Relaxed surfaces of ErPO4 (I41/amd)

Miller indices refer to the conventional cell with roughly a = 6.8 Å, c = 6.0 Å. A slab's termination, or an adsorbate's site, needn't be the most stable one. Unless it was free, the lattice is the bulk crystal's, which may come from another functional.

A (100) slab (6 Er, 24 O and 6 P atoms), relaxed in r2SCAN:
36
Lattice="5.97 0 0 0 6.8329 0 0 0 24.5174" pbc="T T F"
O 0.256 1.708 7.659
O 5.714 5.125 7.659
O 4.198 0.523 8.756
P 5.206 1.708 8.771
O 4.198 2.894 8.756
O 1.772 3.939 8.756
P 0.764 5.125 8.771
O 1.772 6.31 8.756
Er 2.149 1.708 8.902
Er 3.821 5.125 8.902
O 0.127 1.708 10.062
O 5.843 5.125 10.062
O 2.734 1.708 11.058
O 3.236 5.125 11.058
O 4.661 0.502 12.259
Er 0.701 1.708 12.259
P 3.704 1.708 12.259
O 4.661 2.915 12.259
O 1.309 3.918 12.259
P 2.266 5.125 12.259
Er 5.269 5.125 12.259
O 1.309 6.331 12.259
O 2.734 1.708 13.459
O 3.236 5.125 13.459
O 0.127 1.708 14.455
O 5.843 5.125 14.455
Er 2.149 1.708 15.616
Er 3.821 5.125 15.616
P 5.206 1.708 15.746
P 0.764 5.125 15.746
O 4.198 0.523 15.761
O 4.198 2.894 15.761
O 1.772 3.939 15.761
O 1.772 6.31 15.761
O 0.256 1.708 16.858
O 5.714 5.125 16.858

A (101) slab (6 Er, 24 O and 6 P atoms), relaxed in r2SCAN:
36
Lattice="5.6793 0 0 -1.5689 5.4583 0 0 0 27.6433" pbc="T T F"
Er 1.483 1.021 7.935
O 3.069 2.531 7.924
O -1.098 4.539 7.924
O 1.624 5.192 8.445
O -0.17 2.267 8.586
P 4.248 3.217 8.613
P 1.446 5.326 9.937
O 1.761 0.812 10.062
O 4.038 3.374 10.156
O 4.226 0.468 10.672
O 1.204 3.997 10.672
Er 0.106 2.059 11.022
Er 3.004 4.153 12.13
O 0.481 0.272 12.551
O 1.927 2.192 12.551
O 4.766 2.826 12.856
O 1.379 5.377 13.198
P 1.719 0.844 13.261
P 4.557 2.984 14.382
O 3.328 3.909 14.445
O 1.51 1.002 14.787
O 4.349 1.636 15.092
O 0.115 3.556 15.092
Er 1.703 5.133 15.513
Er 0.49 1.769 16.621
O 2.05 3.36 16.971
O 3.502 5.289 16.971
O 2.237 0.454 17.487
O 4.515 3.015 17.581
P 3.261 3.96 17.706
P 2.028 0.611 19.03
O 0.767 1.561 19.058
O 3.082 4.094 19.198
O 3.207 1.297 19.72
Er 4.792 2.806 19.709
O 0.126 4.747 19.72

A (310) slab (10 Er, 40 O and 10 P atoms), relaxed in r2SCAN:
60
Lattice="5.97 0 0 -2.985 10.8037 0 0 0 27.2845" pbc="T T F"
O 2.573 10.022 7.658
O 1.77 0.492 8.297
O 3.165 6.621 8.735
P -2.3 10.293 8.687
Er 0.683 10.205 8.879
O -1.386 9.063 9.077
O 1.137 8.104 9.401
O 2.728 3.373 9.83
P 2.159 6.985 9.795
Er -0.913 7.031 9.914
O 2.771 10.715 9.919
O 1.156 5.86 10.159
O -1.227 4.867 10.474
O 3.187 0.136 10.898
P 3.746 3.748 10.879
Er 0.832 3.799 10.998
O 3.049 7.395 11.017
O 4.759 2.621 11.237
O 1.284 1.682 11.68
P 2.232 0.532 12.044
Er 5.229 0.545 12.006
O -0.28 7.721 11.96
O 2.862 4.176 12.097
O -1.72 10.196 12.421
O 1.652 9.239 12.715
O 0.265 4.487 13.043
P 0.698 8.095 13.097
Er 3.664 8.104 13.103
O 3.211 0.914 13.166
O 1.659 6.953 13.481
O -1.659 6.012 13.804
O -0.226 1.247 14.118
P -0.698 4.869 14.187
Er 2.306 4.86 14.182
O -0.265 8.477 14.242
O 4.318 3.726 14.57
O 1.72 2.768 14.864
P 0.753 1.629 15.24
O 3.108 8.789 15.188
Er 3.726 1.616 15.278
O 0.28 5.244 15.325
O 1.701 0.478 15.605
O 1.211 10.344 16.048
O 2.921 5.569 16.268
Er -0.832 9.165 16.287
O -0.202 2.025 16.387
P 2.224 9.216 16.405
O 1.227 8.098 16.81
O -1.156 7.105 17.126
O 3.199 2.249 17.366
Er 0.913 5.933 17.37
P 3.811 5.979 17.49
O 3.242 9.592 17.455
O -1.137 4.861 17.884
O 1.386 3.901 18.208
Er -0.683 2.76 18.406
O 2.805 6.344 18.549
P 2.3 2.671 18.598
O 1.215 1.669 18.988
O 3.397 2.943 19.627
